Relaxed structures from a DFT study of one Fe atom on free-standing monolayer 1H-MoS2 with a vacancy of one Mo and three of its S neighbours (cut from the upper face)

They can include metastable forms and reference structures, such as a clean host or a free molecule. Learned potentials proposed many of the starting structures, and made any amorphous part.

A slab (FeMo26S51, net moment 2 μB), relaxed in r2SCAN+rVV10:
78
Lattice="14.2758 8.2421 0 -14.2758 8.2421 0 0 0 17" pbc="T T F"
Fe -1.586 13.889 6.331
S -3.163 1.873 7.418
S 9.495 7.361 7.404
S -3.23 12.734 7.376
S 0.124 12.806 7.413
S -4.751 4.599 7.542
S -1.582 4.606 7.466
S 1.65 4.571 7.513
S 4.772 4.593 7.536
S 7.909 4.579 7.487
S -9.54 7.345 7.55
S -6.337 7.327 7.547
S -3.164 7.332 7.526
S 0.031 7.322 7.522
S 3.204 7.341 7.532
S 6.35 7.353 7.512
S -4.752 10.048 7.519
S -11.069 10.056 7.516
S -7.913 10.08 7.531
S -1.559 10.056 7.497
S 1.626 10.066 7.514
S 4.788 10.102 7.533
S 7.948 10.12 7.523
S 3.211 12.878 7.522
S -7.923 4.613 7.563
S -1.385 15.671 7.579
S 0.084 1.561 8.033
Mo 11.11 8.232 8.876
Mo -1.599 13.689 8.922
Mo -1.564 2.786 8.953
Mo 9.539 5.525 8.976
Mo 7.965 8.259 9.043
Mo -3.146 10.977 9.048
Mo 0.016 10.987 9.041
Mo -4.71 2.749 9.064
Mo 1.676 2.796 9.069
Mo 4.79 2.764 9.093
Mo -9.525 5.532 9.109
Mo -6.327 5.507 9.112
Mo -3.146 5.506 9.083
Mo 0.027 5.473 9.062
Mo 3.2 5.521 9.1
Mo 6.367 5.518 9.066
Mo -4.743 8.244 9.095
Mo -1.566 8.243 9.068
Mo 1.614 8.249 9.081
Mo -11.101 8.3 9.103
Mo -7.915 8.259 9.094
Mo 4.784 8.267 9.087
Mo -6.317 11.004 9.067
Mo 3.19 11.013 9.072
Mo 6.367 11.012 9.1
Mo 1.607 13.772 9.061
S -13.085 7.554 9.992
S 9.633 7.337 10.533
S 11.273 9.96 10.527
S -3.141 12.894 10.542
S -0.055 12.909 10.549
S -1.543 4.519 10.6
S -4.714 4.565 10.642
S 1.59 4.584 10.647
S 4.8 4.603 10.643
S 7.99 4.622 10.588
S -3.142 7.331 10.643
S 0.019 7.313 10.619
S 6.397 7.351 10.624
S -7.892 10.1 10.64
S -4.724 10.099 10.63
S -1.557 10.09 10.612
S 1.594 10.097 10.62
S 4.772 10.1 10.646
S 7.986 10.073 10.624
S 3.116 12.861 10.632
S 3.162 1.866 10.669
S -7.927 4.6 10.664
S -6.33 7.343 10.663
S -9.553 7.396 10.654
S 3.2 7.352 10.651

A slab (FeMo26S51), relaxed in r2SCAN+rVV10:
78
Lattice="14.2758 8.2421 0 -14.2758 8.2421 0 0 0 17" pbc="T T F"
Fe 12.824 9.078 6.476
S -3.246 1.874 7.178
S 1.663 4.614 7.328
S -1.598 4.663 7.264
S 9.44 7.294 7.265
S -11.039 10.055 7.337
S -3.164 12.737 7.329
S 0.047 12.775 7.338
S -7.967 4.6 7.424
S -4.79 4.599 7.38
S 4.779 4.586 7.393
S -9.563 7.333 7.404
S -6.358 7.321 7.408
S -3.187 7.339 7.387
S 0.015 7.349 7.373
S 3.193 7.343 7.398
S 6.326 7.332 7.387
S -4.763 10.047 7.398
S -7.913 10.065 7.397
S -1.582 10.053 7.393
S 1.603 10.063 7.397
S 4.756 10.088 7.408
S 7.897 10.091 7.38
S -6.357 12.797 7.374
S 3.143 12.857 7.404
S 0.128 1.753 7.553
S -1.45 15.499 7.561
Mo -1.556 2.834 8.715
Mo 11.043 8.172 8.717
Mo 1.674 2.808 8.847
Mo -1.595 13.629 8.849
Mo -4.748 2.741 8.893
Mo -3.163 5.493 8.915
Mo 0.015 5.483 8.881
Mo 3.19 5.511 8.948
Mo 6.357 5.5 8.942
Mo -1.585 8.229 8.942
Mo 7.937 8.235 8.916
Mo -11.127 8.303 8.938
Mo -9.497 10.993 8.941
Mo -3.178 10.965 8.948
Mo 0.007 10.97 8.942
Mo -4.741 13.729 8.882
Mo 1.521 13.727 8.939
Mo -9.57 5.525 8.969
Mo -6.356 5.496 8.963
Mo -7.94 8.242 8.956
Mo -4.766 8.23 8.963
Mo 1.598 8.238 8.952
Mo 4.765 8.254 8.963
Mo -6.335 10.981 8.952
Mo 3.168 10.997 8.956
Mo 6.337 10.998 8.963
S -13.178 7.609 9.679
S -2.987 1.725 10.285
S -1.537 4.498 10.413
S 9.612 7.324 10.414
S 3.117 1.86 10.49
S -4.73 4.544 10.478
S -7.958 4.595 10.518
S 1.563 4.557 10.465
S 4.777 4.582 10.503
S -6.357 7.32 10.524
S -3.163 7.296 10.501
S 0.004 7.286 10.477
S 3.18 7.327 10.518
S 6.376 7.333 10.501
S -9.597 7.389 10.505
S -7.926 10.077 10.508
S -4.755 10.066 10.518
S -1.58 10.056 10.504
S 1.586 10.067 10.509
S 4.757 10.087 10.524
S 7.975 10.066 10.478
S -6.309 12.837 10.478
S -3.166 12.851 10.467
S -0.052 12.854 10.491
S 3.078 12.859 10.505

A slab (FeMo26S51), relaxed in r2SCAN+rVV10:
78
Lattice="14.2758 8.2421 0 -14.2758 8.2421 0 0 0 17" pbc="T T F"
S -1.594 4.663 6.843
S 9.442 7.291 6.844
S -3.186 1.84 6.864
S 1.633 4.562 6.934
S -3.134 12.789 6.936
S 0.065 1.703 7.048
S -4.78 4.551 7.013
S 4.762 4.566 6.989
S -9.573 7.318 7.039
S -6.359 7.302 7.03
S -3.189 7.338 6.986
S 3.187 7.335 6.997
S 6.327 7.334 6.986
S 0.018 7.356 6.966
S -11.091 10.019 6.974
S -7.933 10.05 7.006
S -4.759 10.057 6.997
S -1.575 10.077 6.99
S 1.606 10.087 7.006
S 4.773 10.097 7.03
S 7.944 10.106 7.013
S -6.361 12.791 6.966
S 0.053 12.837 6.974
S 3.151 12.873 7.039
S -7.956 4.593 7.065
S -1.441 15.577 7.052
Mo -1.526 2.825 8.327
Mo 11.066 8.153 8.328
Mo -4.682 2.702 8.534
Mo 1.597 2.759 8.469
Mo -3.16 5.481 8.513
Mo 0.011 5.481 8.472
Mo 3.173 5.488 8.54
Mo 6.349 5.492 8.533
Mo -1.582 8.239 8.533
Mo 1.596 8.245 8.547
Mo 7.95 8.238 8.513
Mo -6.342 10.979 8.548
Mo -3.167 10.992 8.541
Mo -4.741 13.735 8.474
Mo -1.59 13.72 8.471
Mo -9.562 5.52 8.614
Mo -6.338 5.479 8.598
Mo -7.944 8.233 8.577
Mo -4.76 8.236 8.565
Mo 4.763 8.246 8.565
Mo -11.131 8.287 8.586
Mo -9.519 10.984 8.55
Mo 0.003 10.993 8.551
Mo 3.173 11.005 8.577
Mo 6.361 10.991 8.598
Mo 1.533 13.737 8.587
Fe -0.714 0.415 8.717
S -13.124 7.577 9.555
S -2.706 1.563 9.99
S -1.535 4.507 10.004
S 9.605 7.319 10.005
S 3.094 1.871 10.109
S -4.692 4.524 10.104
S 1.538 4.543 10.063
S 4.765 4.579 10.098
S -6.341 7.324 10.138
S -3.155 7.3 10.093
S 0.003 7.292 10.067
S 3.17 7.312 10.109
S 6.376 7.324 10.093
S -9.583 7.389 10.146
S 8.012 10.043 10.104
S -7.933 10.081 10.113
S -4.748 10.082 10.109
S -1.583 10.067 10.099
S 1.579 10.071 10.113
S 4.762 10.071 10.138
S -6.314 12.836 10.068
S 3.085 12.846 10.146
S -3.166 12.88 10.064
S -0.073 12.868 10.111
S -7.94 4.584 10.157

A slab (FeMo26S51), relaxed in r2SCAN+rVV10:
78
Lattice="14.2758 8.2421 0 -14.2758 8.2421 0 0 0 17" pbc="T T F"
S 0.065 1.722 6.936
S -3.187 1.839 6.876
S -1.602 4.562 6.902
S 1.62 4.559 6.92
S 9.524 7.348 6.902
S -11.102 10.02 6.945
S -3.139 12.801 6.919
S 0.047 12.846 6.945
S -1.46 15.566 6.932
S -7.963 4.598 7.029
S -4.779 4.569 6.996
S 4.767 4.574 6.97
S -9.585 7.325 7.009
S -6.362 7.316 7.004
S -3.182 7.315 6.978
S 0.005 7.322 6.959
S 3.185 7.328 6.98
S 6.35 7.341 6.978
S -7.93 10.065 6.98
S -4.754 10.062 6.98
S -1.578 10.068 6.97
S 1.595 10.076 6.979
S 4.759 10.094 7.004
S 7.93 10.096 6.996
S -6.339 12.819 6.959
S 3.139 12.881 7.009
Mo -1.553 2.693 8.38
Mo 1.57 2.728 8.428
Mo 11.168 8.24 8.38
Fe 14.179 8.295 8.374
Mo -1.577 13.761 8.428
Mo -4.724 2.727 8.531
Mo 4.75 2.742 8.521
Mo -3.161 5.467 8.52
Mo 0.004 5.45 8.479
Mo 3.172 5.479 8.521
Mo 6.356 5.499 8.522
Mo -7.957 8.246 8.548
Mo -4.759 8.236 8.545
Mo -1.584 8.23 8.522
Mo 1.588 8.234 8.527
Mo 4.764 8.246 8.545
Mo 7.961 8.246 8.519
Mo -11.164 8.264 8.545
Mo -6.338 10.992 8.527
Mo -3.159 10.998 8.52
Mo 0 10.999 8.52
Mo 3.156 11.01 8.548
Mo -4.718 13.755 8.478
Mo 1.537 13.778 8.545
Mo -9.57 5.525 8.581
Mo -6.352 5.493 8.567
Mo 6.343 10.997 8.567
S -12.982 7.494 9.894
S -2.986 1.723 10.013
S -1.537 4.46 10.011
S 1.545 4.507 10.038
S 9.645 7.343 10.01
S -3.131 12.893 10.038
S 3.088 1.848 10.068
S -7.954 4.592 10.124
S -4.728 4.553 10.096
S 4.763 4.574 10.077
S 7.971 4.603 10.057
S -6.356 7.336 10.109
S -3.158 7.299 10.084
S -0.001 7.279 10.057
S 3.168 7.307 10.087
S 6.376 7.327 10.084
S -9.594 7.387 10.114
S -7.94 10.088 10.087
S -4.745 10.087 10.087
S -1.58 10.072 10.076
S 1.569 10.074 10.086
S 4.745 10.078 10.109
S 7.969 10.06 10.096
S -0.057 12.886 10.067
S 3.081 12.857 10.113
